Relaxed crystal structures

PbMgCdO4 (Imma), relaxed in r2SCAN:
{"group": "Imma", "cell": {"a": 6.329, "b": 6.625, "c": 8.975}, "sites": [["Pb", "4a", 0, 0, 0], ["Mg", "4c", 0.25, 0.25, 0.25], ["Cd", "4e", 0, 0.25, 0.6416], ["O", "8h", 0, 0.0352, 0.2362], ["O", "8i", 0.2309, 0.25, 0.0129]]}

NaCdAsO4 (Pnma), relaxed in r2SCAN:
{"group": "Pnma", "cell": {"a": 11.174, "b": 6.562, "c": 5.226}, "sites": [["Na", "4a", 0, 0, 0], ["Cd", "4c", 0.2182, 0.25, 0.4889], ["As", "4c", 0.3996, 0.25, 0.9348], ["O", "4c", 0.0402, 0.25, 0.6858], ["O", "4c", 0.3964, 0.25, 0.2559], ["O", "8d", 0.1714, 0.5486, 0.2934]]}

AgCdAsO4 (Pnma), relaxed in r2SCAN:
{"group": "Pnma", "cell": {"a": 11.358, "b": 6.555, "c": 5.36}, "sites": [["Ag", "4a", 0, 0, 0], ["Cd", "4c", 0.2161, 0.25, 0.4989], ["As", "4c", 0.3918, 0.25, 0.9448], ["O", "4c", 0.0331, 0.25, 0.6589], ["O", "4c", 0.3849, 0.25, 0.2586], ["O", "8d", 0.178, 0.5497, 0.3051]]}

PbMgCdO4 (P4122), relaxed in r2SCAN:
{"group": "P4_122", "cell": {"a": 6.418, "c": 9.115}, "sites": [["Mg", "4a", 0, 0.2307, 0], ["Pb", "4b", 0.5, 0.2293, 0], ["Cd", "4c", 0.25, 0.25, 0.375], ["O", "8d", 0.2433, 0.0187, 0.981], ["O", "8d", 0.2456, 0.4642, 0.9909]]}
